Relaxed surfaces of Cs3Na2Ti8O18 (C2/m)

Miller indices refer to the conventional cell with roughly a = 19.5 Å, b = 3.8 Å, c = 12.7 Å, beta = 99.8°. A slab's termination, or an adsorbate's site, needn't be the most stable one. Unless it was free, the lattice is the bulk crystal's, which may come from another functional.

A (100) slab (12 Cs, 8 Na, 72 O and 32 Ti atoms, net moment 3.8 μB), relaxed in r2SCAN:
124
Lattice="7.5586 0 0 0 12.7252 0 0 0 35.6354" pbc="T T F"
Cs 0 0.259 8.595
Na 0 9.291 9.243
Na 3.779 9.471 9.267
O 1.885 7.776 9.457
O 5.674 7.776 9.457
Cs 3.779 5.148 9.684
Cs 0 5.2 9.694
O 1.802 10.76 9.791
O 5.757 10.76 9.791
O 1.84 0.644 10.764
O 5.718 0.644 10.764
Ti 1.894 7.964 11.172
Ti 5.664 7.964 11.172
Ti 1.893 11.537 11.326
Ti 5.666 11.537 11.326
O 0 8.412 11.407
O 3.779 8.445 11.384
O 1.88 3.499 11.498
O 5.678 3.499 11.498
O 1.903 6.222 11.77
O 5.656 6.222 11.77
O 3.779 11.444 11.897
O 0 11.46 11.937
Ti 1.888 1.792 12.168
Ti 5.671 1.792 12.168
O 1.888 9.7 12.509
O 5.67 9.7 12.509
O 0 1.683 12.708
O 3.779 1.674 12.691
Ti 1.889 4.778 12.951
Ti 5.67 4.778 12.951
Ti 0 9.624 13.046
Ti 3.779 9.624 13.047
O 1.892 0.002 13.342
O 5.666 0.002 13.342
O 0 4.711 13.496
O 3.779 4.701 13.502
Ti 0 12.586 13.857
Ti 3.779 12.599 13.86
O 1.89 2.953 14.111
O 5.668 2.953 14.111
O 0 8.175 14.232
O 3.779 8.171 14.223
O 0 10.891 14.519
O 3.779 10.896 14.507
O 1.89 5.989 14.588
O 5.669 5.989 14.588
Ti 0 2.819 14.675
Ti 3.779 2.831 14.675
Ti 0 6.443 14.82
Ti 3.779 6.441 14.821
O 0 1.019 15.282
O 3.779 1.024 15.281
O 0 3.601 16.224
O 3.779 3.605 16.226
Cs 1.89 9.275 16.333
Cs 5.668 9.275 16.333
Na 1.887 4.911 16.588
Na 5.672 4.911 16.588
O 0 6.552 16.557
O 3.779 6.555 16.556
Cs 1.888 1.67 17.818
Cs 5.67 1.67 17.818
Na 1.887 11.153 19.047
Na 5.672 11.153 19.047
O 0 9.513 19.078
O 3.779 9.509 19.079
Cs 1.89 6.789 19.303
Cs 5.668 6.789 19.303
O 0 12.463 19.412
O 3.779 12.459 19.41
O 0 2.32 20.354
O 3.779 2.315 20.354
Ti 0 9.621 20.815
Ti 3.779 9.623 20.815
Ti 0 0.52 20.96
Ti 3.779 0.508 20.96
O 1.89 10.075 21.047
O 5.669 10.075 21.047
O 0 5.174 21.117
O 3.779 5.169 21.128
O 0 7.889 21.403
O 3.779 7.894 21.413
O 1.89 0.386 21.524
O 5.668 0.386 21.524
Ti 0 3.478 21.778
Ti 3.779 3.465 21.775
O 0 11.354 22.139
O 3.779 11.363 22.133
O 1.892 3.337 22.293
O 5.666 3.337 22.293
Ti 0 6.44 22.59
Ti 3.779 6.44 22.588
Ti 1.889 11.286 22.684
Ti 5.67 11.286 22.684
O 0 1.656 22.927
O 3.779 1.665 22.944
O 1.888 6.365 23.126
O 5.67 6.365 23.126
Ti 1.888 1.547 23.467
Ti 5.671 1.547 23.467
O 0 4.605 23.699
O 3.779 4.621 23.739
O 1.903 9.842 23.865
O 5.656 9.842 23.865
O 1.88 12.566 24.138
O 5.678 12.566 24.138
O 0 7.652 24.229
Ti 1.893 4.527 24.31
Ti 5.666 4.527 24.31
O 3.779 7.619 24.252
Ti 1.894 8.1 24.464
Ti 5.664 8.1 24.464
O 1.84 2.695 24.872
O 5.718 2.695 24.872
O 1.802 5.304 25.845
O 5.757 5.304 25.845
Cs 0 10.864 25.941
Cs 3.779 10.916 25.951
O 1.885 8.288 26.178
O 5.674 8.288 26.178
Na 3.779 6.593 26.369
Na 0 6.773 26.392
Cs 0 3.08 27.04

A (11-2) slab (12 Cs, 8 Na, 72 O and 32 Ti atoms, net moment 4 μB), relaxed in r2SCAN with the first 58 atoms held:
124
Lattice="9.9524 0 0 -3.5698 14.3639 0 0 0 31.0425" pbc="T T F"
Ti 5.306 2.786 12.623
O 2.552 13.554 12.608
O 3.168 5.765 12.689
Ti 2.028 9.225 12.707
O 0.776 4.59 12.816
O 6.939 2.516 13.136
O -2.115 10.751 13.141
Ti -0.418 11.086 13.33
Cs -2.717 14.024 13.384
O 4.503 0.928 13.484
Ti 2.34 3.962 13.514
O 1.222 7.399 13.549
O 3.654 8.49 13.479
Cs 7.8 5.431 13.902
O 1.993 2.373 14.325
O 4.425 3.463 14.254
Ti 3.307 6.901 14.29
O 1.144 9.934 14.32
Cs 4.794 11.203 14.42
Ti 2.496 14.14 14.473
O 7.763 0.111 14.662
O -1.292 8.346 14.668
O 4.871 6.273 14.987
Ti 3.619 1.637 15.096
O 2.479 5.098 15.114
Ti 0.341 8.076 15.181
O -0.475 11.672 15.195
O 2.231 12.537 15.311
Na 7.152 2.401 15.452
Na -2.223 10.272 15.59
O 2.698 0.136 15.731
O 5.404 1.001 15.847
Ti 4.589 4.597 15.862
O 2.451 7.575 15.928
Ti 1.31 11.036 15.946
O 0.059 6.4 16.055
O 6.222 4.326 16.375
O -2.833 12.561 16.38
Cs 0.135 1.47 16.623
Ti -1.136 12.897 16.569
O 3.786 2.738 16.723
O 2.937 10.3 16.718
Ti 1.622 5.772 16.753
O 0.504 9.21 16.788
Cs 7.082 7.242 17.141
O 3.707 5.274 17.493
Ti 2.59 8.711 17.529
O 1.275 4.183 17.564
O 0.426 11.745 17.559
Ti 5.348 1.587 17.712
Cs 4.077 13.013 17.659
O 7.045 1.922 17.901
O -2.01 10.157 17.907
O 4.153 8.083 18.226
Ti 2.902 3.448 18.335
O 1.761 6.908 18.353
Ti -0.377 9.887 18.42
O -1.192 13.482 18.434
Na 0.884 8.079 7.372
O 2.18 6.16 7.959
Ti 2.249 4.42 8.806
O 2.522 8.785 8.783
O -0.218 9.378 8.915
Cs -0.859 12.419 9.167
O 1.63 2.754 9.263
O 3.934 3.963 9.504
Ti 2.712 7.148 9.493
O 1.834 11.223 9.706
Ti 1.13 9.615 9.968
O 4.352 6.706 10.117
Cs 5.179 9.809 10.269
O 1.499 13.6 10.319
Ti 3.126 2.21 10.379
O 1.869 5.52 10.375
Cs 8.543 3.937 10.523
O 4.323 12.743 10.574
O 2.681 0.552 11.03
Ti 2.74 12.308 11.045
O 5.054 1.726 11.096
Ti 4.087 5.088 11.112
O 1.87 8.004 11.089
Na 7.336 0.668 11.509
O -0.655 6.558 11.531
O 5.646 4.523 11.756
Ti 0.736 14.248 11.788
O 3.213 3.374 11.914
O 0.333 9.897 11.87
Ti 0.983 6.284 11.972
O 2.952 10.644 12.083
Na -1.469 8.535 12.311
O -0.128 12.686 12.513
O 1.488 14.351 18.53
Na 6.398 4.137 18.731
O 1.977 2.028 18.959
Ti 3.947 6.389 19.07
O 1.716 9.298 19.129
O 4.596 2.776 19.173
O -0.717 8.151 19.287
Ti 0.624 12.789 19.254
O 5.585 6.115 19.51
Na -2.411 12.006 19.529
Ti 0.842 7.585 19.931
O -0.124 10.947 19.946
Ti 2.19 0.364 19.998
O 3.059 4.669 19.954
O 2.249 12.12 20.011
Cs 6.342 8.736 20.52
O -2.964 14.293 20.468
O 3.062 7.153 20.667
Ti 1.803 10.463 20.664
O -0.138 13.437 20.724
Cs -0.248 2.864 20.774
O 0.579 5.967 20.926
Ti 3.799 3.059 21.075
O 3.094 1.451 21.336
Ti 2.219 5.525 21.55
O 0.996 8.709 21.539
O 3.3 9.92 21.78
Cs 5.792 0.257 21.868
O 5.147 3.295 22.128
Ti 2.682 8.253 22.236
O 2.407 3.889 22.26
O 2.751 6.514 23.084
Na 4.046 4.595 23.671

A (111) slab (9 Cs, 6 Na, 54 O and 24 Ti atoms, net moment 3 μB), relaxed in r2SCAN with the first 38 atoms held:
93
Lattice="9.9524 0 0 -1.4171 13.1987 0 0 0 27.2007" pbc="T T F"
Ti 6.083 7.792 11.587
O 0.755 5.319 11.715
Cs 0 0 11.838
O 4.521 9.3 11.765
O 4.014 3.899 11.911
O 7.781 7.879 11.961
Ti 2.452 5.407 12.089
O 3.214 12.08 12.413
Ti 5.324 11.191 12.55
O 2.717 7.109 12.703
O 6.957 10.631 12.698
Cs 7.665 4.684 12.913
O 3.375 1.591 13.048
Na 0.647 3.192 13.02
Ti 5.46 0.709 13.183
O 5.606 12.969 13.192
O 5.422 7.609 13.418
Ti 3.637 8.592 13.378
O 2.011 9.658 13.397
O 5.807 2.381 13.803
Ti 4.181 3.447 13.823
O 2.396 4.431 13.783
Ti 2.358 11.331 14.018
O 0.794 12.269 14.008
Na 7.17 8.847 14.181
O 4.443 10.448 14.152
Cs 0.153 7.356 14.288
O 0.86 1.409 14.502
O 5.101 4.931 14.498
Ti 2.494 0.849 14.651
O 3.186 13.158 14.788
Ti 5.366 6.632 15.111
O 0.037 4.16 15.24
O 3.804 8.14 15.289
O 3.296 2.74 15.436
Cs 7.818 12.04 15.363
O 7.063 6.72 15.486
Ti 1.734 4.248 15.614
O 1.646 5.969 7.987
Cs 0.283 12.834 8.032
O 4.743 5.404 8.409
Cs 7.505 6.382 8.474
Ti 3.162 6.434 8.638
O 3.345 8.242 8.944
O 5.492 0.155 8.973
O 7.729 11.867 9.171
Ti 6.115 12.591 9.227
O 7.763 1.218 9.594
O 4.182 2.767 9.593
Na 1.124 4.337 9.584
Ti 6.04 1.87 9.758
O 6.03 8.692 9.847
Ti 4.36 9.575 9.805
O 2.772 10.847 9.756
O 6.524 3.692 9.903
Ti 4.907 4.61 10.081
O 3.055 5.588 10.287
Ti 3.196 12.437 10.431
O 3.059 0.239 10.476
Na 7.59 10.118 10.554
O 5.192 11.555 10.618
Cs 0.881 8.543 10.67
O 1.579 2.563 10.963
O 5.757 6.072 11
Ti 3.215 2.043 11.09
O 5.449 1.205 11.344
O 2.428 10.856 15.865
Ti 4.629 10.01 16.105
O 2.055 5.98 16.194
O 6.253 9.465 16.179
O 2.581 0.415 16.549
Cs 7.005 3.488 16.575
O 4.806 11.816 16.681
Na 0.341 1.82 16.831
Ti 3.291 12.791 16.759
O 4.757 6.474 16.916
Ti 2.913 7.409 17.105
O 5.013 1.239 17.341
O 1.285 8.377 17.266
Ti 3.517 2.537 17.398
O 1.816 3.374 17.356
Ti 1.836 10.138 17.417
O 0.088 10.904 17.44
Na 6.706 7.782 17.645
O 3.628 9.278 17.592
Ti 0.492 12.602 17.97
O 4.517 3.84 18.271
O 2.335 11.888 18.283
O 0.555 0.289 18.49
Ti 4.684 5.65 18.581
O 3.077 6.657 18.783
Cs 0.353 5.607 18.854
O 6.203 6.122 19.196

A (110) slab (9 Cs, 6 Na, 54 O and 24 Ti atoms, net moment 3 μB), relaxed in r2SCAN with the first 34 atoms held:
93
Lattice="9.9524 0 0 -2.1347 12.5449 0 0 0 27.2685" pbc="T T F"
Cs 6.947 4.675 11.614
Na 6.453 9.027 11.661
Cs 7.1 12.423 11.899
Na -0.07 3.274 12.136
Cs -0.564 7.626 12.183
O 1.678 4.677 12.52
O 2.657 1.745 12.613
Ti 3.463 3.744 12.835
O 1.779 11.511 12.765
O 3.086 8.66 12.924
Ti 4.742 0.936 12.99
O 5.089 2.715 13.116
O 4.384 5.357 13.066
Ti 3.889 10.696 13.146
Ti 4.648 7.163 13.177
O 6.306 0.038 13.263
O 5.522 10.2 13.446
O 6.345 7.352 13.511
O -0.68 4.826 13.994
O 0.143 1.979 14.06
O -0.641 12.14 14.243
Ti 1.017 5.016 14.329
Ti 1.776 1.483 14.36
O 1.281 6.821 14.44
O 0.576 9.463 14.39
Ti 0.923 11.242 14.516
O 2.579 3.518 14.582
O 3.886 0.667 14.741
Ti 2.202 8.435 14.671
O 3.008 10.433 14.893
O 3.987 7.502 14.986
Cs 6.23 4.553 15.322
Na 5.735 8.905 15.37
Cs 6.383 12.301 15.607
Cs -1.848 12.047 8.364
Cs -0.134 7.531 8.558
Na 0.316 3.431 8.719
O 2.268 4.531 8.771
O 6.743 0.063 8.9
O 5.58 2.729 8.937
O 3.267 1.73 8.952
Ti 3.989 3.844 9.121
O 4.875 5.538 9.14
O 4.04 8.851 9.078
O 2.312 11.608 9.102
Ti 5.142 0.977 9.264
Ti 5.221 7.307 9.491
Ti 4.466 10.781 9.477
O 6.928 7.565 9.596
O 6.129 10.559 9.878
O 0.009 4.992 10.33
O 0.768 2.033 10.365
Ti 2.427 1.542 10.63
Ti 1.746 5.124 10.57
O 2.043 6.91 10.57
O 1.242 9.506 10.604
O 0.007 12.221 10.624
Ti 1.591 11.27 10.769
O 3.367 3.666 10.901
Ti 2.967 8.562 10.852
O 4.669 0.819 11.038
O 3.662 10.558 11.185
O 4.706 7.567 11.274
Na 9.25 3.16 15.924
O 1.011 4.645 16.238
O 2.003 1.614 16.312
Cs -1.232 7.538 16.449
O 1.026 11.361 16.456
O 2.256 8.47 16.598
Ti 4.075 0.888 16.728
Ti 2.769 3.644 16.652
O 5.694 0.003 16.87
O 4.451 2.641 16.853
O 3.669 5.271 16.878
Ti 3.299 10.702 16.874
Ti 4.009 7.057 16.959
O 4.908 10.11 17.047
O 5.718 7.267 17.113
O 9.5 1.644 17.629
Ti 1.196 1.382 18.011
O 8.859 4.577 17.972
Ti 0.59 4.885 18.046
Ti 0.546 11.202 18.229
O 3.384 0.538 18.408
O 1.703 3.309 18.401
O 0.904 6.689 18.429
Ti 1.762 8.37 18.366
O 2.445 10.381 18.517
O -1.052 12.075 18.473
O 0.151 9.429 18.591
O 3.458 7.714 18.716
Na 5.388 8.862 18.826
Cs 6.859 2.372 18.856

A (001) slab (3 Cs, 2 Na, 18 O and 8 Ti atoms, net moment 1 μB), relaxed in r2SCAN with the first 12 atoms held:
31
Lattice="3.7793 0 0 -1.8896 9.7714 0 0 0 28.2129" pbc="T T F"
Ti 1.89 2.905 12.046
O 0 3.437 12.251
O 1.89 1.242 12.532
O 0 5.915 13.237
Na 0 0.659 13.762
O 1.89 3.723 14.088
Ti 0 4.258 14.256
Cs 1.89 7.441 15.146
O 0 2.44 15.177
O 1.89 0.403 15.375
Ti 1.89 2.132 15.576
O 0 5.196 15.876
O 0 8.441 8.102
O 1.89 6.213 8.43
Ti 0 6.885 8.686
O 0 4.713 9.423
Ti 1.89 4.468 9.502
Cs 0 0.233 9.829
O 1.89 2.736 10.151
O 0 7.194 10.561
O 1.89 5.118 11.315
Ti 0 5.621 11.463
O 1.89 2.336 17.371
Ti 0 5.373 17.736
O 1.89 5.155 18.024
Cs 0 0.224 18.294
O 0 7.072 18.32
Ti 1.89 3.216 18.991
O 0 3.879 19.092
Na 1.89 6.906 19.451
O 1.89 1.885 20.024

A (31-2) slab (12 Cs, 8 Na, 72 O and 32 Ti atoms, net moment 3.9 μB), relaxed in r2SCAN with the first 50 atoms held:
124
Lattice="11.2968 0 0 -5.6737 13.6702 0 0 0 28.9601" pbc="T T F"
O 4.531 0.184 12.152
O -1.682 7.511 12.185
O 2.184 1.436 12.505
Ti 0.934 10.415 12.578
Ti -1.853 11.852 12.573
O 6.904 7.936 12.668
O -0.58 2.289 12.768
O -2.664 10.178 12.787
Cs 7.504 2.605 12.981
Cs 3.592 7.831 13
Cs 5.742 11.05 12.962
O 4.291 2.921 13.193
O 0.701 8.702 13.175
O 2.429 10.944 13.294
Ti -0.11 7.029 13.389
Ti -2.897 8.466 13.383
O 1.527 3.774 13.456
Ti 4.043 1.13 13.814
O -0.82 5.026 13.81
O -0.281 11.37 13.777
Ti 0.797 1.793 13.855
Na 1.26 13.023 14.033
O 7.629 5.496 14.187
O -2.338 12.764 14.251
O 0.491 0.087 14.403
O 1.323 6.426 14.557
O -1.521 7.419 14.709
O 5.481 1.017 14.774
Na 6.178 7.159 14.927
Ti 1.017 4.72 15.105
Ti -2.228 5.382 15.146
O 2.634 1.487 15.15
O -3.579 8.813 15.183
O 0.287 2.739 15.504
Ti -0.962 11.717 15.577
Ti -3.75 13.154 15.571
O 5.008 9.239 15.666
O 8.82 3.592 15.767
O -4.561 11.481 15.785
Cs 5.607 3.908 15.979
Cs 1.695 9.133 15.998
Cs 3.846 12.352 15.96
O 2.395 4.223 16.192
O -1.195 10.005 16.173
O 0.533 12.247 16.292
Ti -2.007 8.331 16.387
Ti 6.503 9.768 16.382
O -0.369 5.076 16.455
O 8.58 6.328 16.808
O -2.177 12.672 16.775
O 5.122 2.777 7.935
Cs 8.144 1.376 7.979
O 1.528 9.764 8.326
O -0.578 2.812 8.488
Cs 5.206 5.56 8.955
Na -1.408 4.828 9.076
Ti 4.667 1.886 9.323
O 0.812 12.313 9.287
Ti 0.851 2.542 9.405
O 3.973 0.148 9.502
O 0.095 6.547 9.477
Ti 2.748 9.043 9.513
Ti 0.358 10.537 9.517
O -2.705 6.909 9.628
O -1.068 9.324 9.591
Cs -3.98 9.995 9.612
O 2.867 7.234 9.76
O 4.205 9.936 9.793
O 1.149 0.746 9.878
O 6.216 1.502 10.22
Ti -1.243 7.567 10.238
O 3.267 2.514 10.422
Ti 1.637 5.871 10.409
Ti 2.639 0.448 10.841
O 0.952 3.894 10.763
O 1.617 9.867 10.809
Na 3.087 11.836 10.771
Ti 0.282 13.373 10.809
O 9.429 4.345 11.282
O -0.425 11.398 11.307
O 3.216 5.104 11.448
O -3.259 12.389 11.459
Na 7.93 5.969 11.846
O 1.685 13.271 11.806
O 0.557 6.103 11.963
Ti 2.897 3.459 12.114
Ti -0.411 4.087 12.158
Ti 2.226 2.425 16.802
Ti -1.083 3.054 16.846
O 1.257 0.41 16.997
Na 5.181 0.544 17.114
O 5.752 6.912 17.154
O 9.895 1.408 17.513
O -0.6 7.793 17.501
O 3.682 2.168 17.678
O -3.435 8.785 17.653
Ti -0.825 6.065 18.119
O 0.862 2.619 18.197
Ti 7.155 6.81 18.151
Na 4.35 8.347 18.189
O 5.82 10.316 18.151
O -1.453 3.999 18.538
Ti 0.177 0.641 18.551
O 6.895 5.011 18.74
Ti -2.617 12.616 18.722
O 0.666 5.766 19.082
O 3.232 10.247 19.167
O 4.57 12.949 19.2
Cs 0.12 10.188 19.348
O -1.155 13.274 19.332
Ti 7.079 9.646 19.443
O -2.791 10.859 19.369
Ti 4.689 11.14 19.447
O -2.159 6.365 19.458
O -3.955 13.636 19.483
Ti 0.963 3.971 19.555
Ti 8.444 4.627 19.637
O 6.625 7.87 19.673
Na 3.222 1.685 19.885
Cs 7.905 0.953 20.005
O 2.392 3.701 20.472
O 5.909 10.419 20.634
O 7.989 3.735 21.025
Cs 4.967 5.136 20.981
